Relaxed structures from a DFT study of these cases:
- Cl in place of one W atom in the top plane of the W(110) surface
- Cl in place of one W atom 2.2 Å below the W(110) surface
- Cl in place of one W atom 4.4 Å below the W(110) surface

They can include metastable forms, forms that only their symmetry keeps from distorting, and reference structures, such as a clean host or a free molecule. Many lattices were held, and may come from another functional. Learned potentials proposed many of the starting structures, and made any amorphous part.

A slab (1 Cl and 47 W atoms), relaxed in rev-vdW-DF2 with the first 16 atoms held:
48
Lattice="7.7703 0 0 -2.5901 7.3259 0 0 0 24.7" pbc="T T F"
W 0 0 5.5
W 2.59 0.916 5.5
W 5.18 1.831 5.5
W 0 2.747 5.5
W 2.59 3.663 5.5
W 5.18 4.579 5.5
W 0 5.494 5.5
W 2.59 6.41 5.5
W 3.885 0 7.743
W 6.475 0.916 7.743
W 1.295 1.831 7.743
W 3.885 2.747 7.743
W -1.295 3.663 7.743
W 1.295 4.579 7.743
W 3.885 5.494 7.743
W -1.295 6.41 7.743
W -0.001 0.001 9.993
W 2.589 0.914 9.984
W 5.178 1.833 9.986
W 0 2.747 9.995
W 2.588 3.664 9.983
W 5.181 4.58 9.984
W -0.002 5.496 9.99
W 2.59 6.41 9.995
W 6.483 0.91 12.235
W 1.297 1.836 12.225
W 3.888 2.745 12.218
W -1.295 3.665 12.222
W 1.289 4.582 12.237
W 3.881 5.491 12.225
W -1.29 6.406 12.231
W 1.293 7.325 12.222
W 5.155 1.848 14.431
W 7.76 0.007 14.472
W 2.565 0.887 14.48
W -0.005 2.739 14.495
W 2.587 3.665 14.474
W 5.199 4.611 14.48
W -0.003 5.496 14.514
W 2.595 6.417 14.495
W 6.422 0.952 16.643
W 1.347 1.816 16.627
W 3.905 2.732 16.612
W -1.285 3.638 16.594
W 1.366 4.527 16.613
W 3.916 5.449 16.627
W 1.321 7.325 16.595
Cl -2.376 7.179 18.172

A slab (1 Cl and 47 W atoms), relaxed in rev-vdW-DF2 with the first 16 atoms held:
48
Lattice="7.7703 0 0 -2.5901 7.3259 0 0 0 24.7" pbc="T T F"
W 0 0 5.5
W 2.59 0.916 5.5
W 5.18 1.831 5.5
W 0 2.747 5.5
W 2.59 3.663 5.5
W 5.18 4.579 5.5
W 0 5.494 5.5
W 2.59 6.41 5.5
W 3.885 0 7.743
W 6.475 0.916 7.743
W 1.295 1.831 7.743
W 3.885 2.747 7.743
W -1.295 3.663 7.743
W 1.295 4.579 7.743
W 3.885 5.494 7.743
W -1.295 6.41 7.743
W 0.002 0.001 9.993
W 2.588 0.913 9.981
W 5.179 1.83 9.987
W 0 2.748 9.993
W 2.589 3.662 9.987
W 5.182 4.581 9.982
W 0 5.496 9.993
W 2.591 6.41 9.993
W 3.886 0.005 12.228
W 6.487 0.912 12.235
W 1.299 1.834 12.228
W 3.886 2.749 12.215
W 6.473 3.661 12.221
W 1.287 4.588 12.235
W 3.884 5.492 12.221
W -1.297 6.407 12.229
W 2.569 0.886 14.48
W 5.186 1.836 14.462
W -0.002 2.746 14.469
W 2.592 3.67 14.462
W 5.195 4.6 14.485
W -0.011 5.493 14.501
W 2.59 6.408 14.469
W 5.182 7.315 14.501
W 6.434 0.979 16.598
W 1.242 1.858 16.591
W 3.847 2.694 16.602
W 1.368 4.561 16.598
W 1.338 7.285 16.591
W 6.424 3.678 16.665
W 3.916 5.452 16.665
Cl 5.761 5.4 18.322

A slab (1 Cl and 47 W atoms), relaxed in rev-vdW-DF2 with the first 16 atoms held:
48
Lattice="7.7703 0 0 -2.5901 7.3259 0 0 0 24.7" pbc="T T F"
W 0 0 5.5
W 2.59 0.916 5.5
W 5.18 1.831 5.5
W 0 2.747 5.5
W 2.59 3.663 5.5
W 5.18 4.579 5.5
W 0 5.494 5.5
W 2.59 6.41 5.5
W 3.885 0 7.743
W 6.475 0.916 7.743
W 1.295 1.831 7.743
W 3.885 2.747 7.743
W -1.295 3.663 7.743
W 1.295 4.579 7.743
W 3.885 5.494 7.743
W -1.295 6.41 7.743
W -0.001 0.004 9.983
W 2.59 0.916 9.989
W 5.182 1.828 9.983
W -0.004 2.75 9.999
W 2.586 3.663 9.983
W 5.18 4.579 9.989
W 0.004 5.494 9.983
W 2.594 6.407 9.999
W 3.872 0.009 12.212
W 6.475 0.916 12.23
W 1.308 1.822 12.212
W 3.892 2.757 12.214
W -1.282 3.654 12.217
W 1.295 4.579 12.23
W 3.872 5.504 12.217
W -1.302 6.4 12.214
W 2.59 0.916 14.468
W 5.174 1.843 14.482
W 0.05 2.712 14.452
W 2.602 3.661 14.482
W -0.012 5.496 14.482
W 2.541 6.445 14.452
W -2.584 7.315 14.482
Cl 5.181 4.576 14.956
W 6.475 0.915 16.627
W -1.21 3.603 16.61
W 1.296 4.579 16.627
W 3.801 5.554 16.609
W 3.872 0.009 16.712
W 1.309 1.822 16.712
W 3.817 2.65 16.665
W -1.227 6.507 16.665

A slab (1 Cl and 47 W atoms), relaxed in rev-vdW-DF2 with the first 16 atoms held:
48
Lattice="7.7703 0 0 -2.5901 7.3259 0 0 0 24.7" pbc="T T F"
W 0 0 5.5
W 2.59 0.916 5.5
W 5.18 1.831 5.5
W 0 2.747 5.5
W 2.59 3.663 5.5
W 5.18 4.579 5.5
W 0 5.494 5.5
W 2.59 6.41 5.5
W 3.885 0 7.743
W 6.475 0.916 7.743
W 1.295 1.831 7.743
W 3.885 2.747 7.743
W -1.295 3.663 7.743
W 1.295 4.579 7.743
W 3.885 5.494 7.743
W -1.295 6.41 7.743
W 5.143 4.525 9.935
W 0.012 0.012 10.007
W 2.62 0.957 9.981
W 5.189 1.825 9.981
W 0.002 2.752 10.004
W 2.581 3.67 9.981
W 0.007 5.51 10.007
W 2.594 6.413 10.004
Cl -1.495 6.128 11.852
W 1.287 1.827 12.22
W 3.879 2.738 12.231
W 6.461 3.681 12.247
W 3.907 5.487 12.247
W 1.293 7.317 12.22
W 6.432 0.954 12.25
W 1.346 4.551 12.25
W 2.578 0.899 14.465
W 5.163 1.827 14.493
W -0.006 2.739 14.472
W 2.592 3.645 14.492
W 5.165 4.557 14.544
W 0.003 5.467 14.476
W 2.584 6.402 14.472
W 5.153 7.319 14.476
W 6.496 0.886 16.629
W 1.28 1.82 16.646
W 3.869 2.725 16.64
W 1.259 4.589 16.629
W -1.301 6.403 16.628
W 1.289 7.308 16.646
W 6.479 3.642 16.668
W 3.864 5.491 16.668

A slab (1 Cl and 47 W atoms), relaxed in rev-vdW-DF2 with the first 16 atoms held:
48
Lattice="7.7703 0 0 -2.5901 7.3259 0 0 0 24.7" pbc="T T F"
W 0 0 5.5
W 2.59 0.916 5.5
W 5.18 1.831 5.5
W 0 2.747 5.5
W 2.59 3.663 5.5
W 5.18 4.579 5.5
W 0 5.494 5.5
W 2.59 6.41 5.5
W 3.885 0 7.743
W 6.475 0.916 7.743
W 1.295 1.831 7.743
W 3.885 2.747 7.743
W -1.295 3.663 7.743
W 1.295 4.579 7.743
W 3.885 5.494 7.743
W -1.295 6.41 7.743
W 2.586 0.96 9.967
W 5.182 1.831 9.997
W -0.007 2.744 10.001
W 2.58 3.67 9.976
W 5.138 4.568 9.967
W -0.003 5.497 9.983
W 2.591 6.418 10.001
W -2.584 7.322 9.986
Cl -0.863 6.104 12.144
W 3.866 0.025 12.235
W 6.488 0.907 12.234
W 1.311 1.831 12.23
W 3.892 2.742 12.233
W 6.446 3.673 12.235
W 1.372 4.525 12.239
W 3.891 5.48 12.23
W 2.585 0.948 14.517
W 5.181 1.831 14.48
W -0.002 2.747 14.479
W 2.593 3.661 14.507
W 5.149 4.574 14.517
W -0.001 5.495 14.504
W 2.59 6.412 14.479
W -2.588 7.325 14.487
W 6.499 0.899 16.631
W 3.89 2.745 16.648
W -1.294 6.41 16.644
W 1.281 1.838 16.669
W -1.288 3.658 16.654
W 1.273 4.594 16.653
W 3.874 5.506 16.669
W 1.303 7.321 16.655
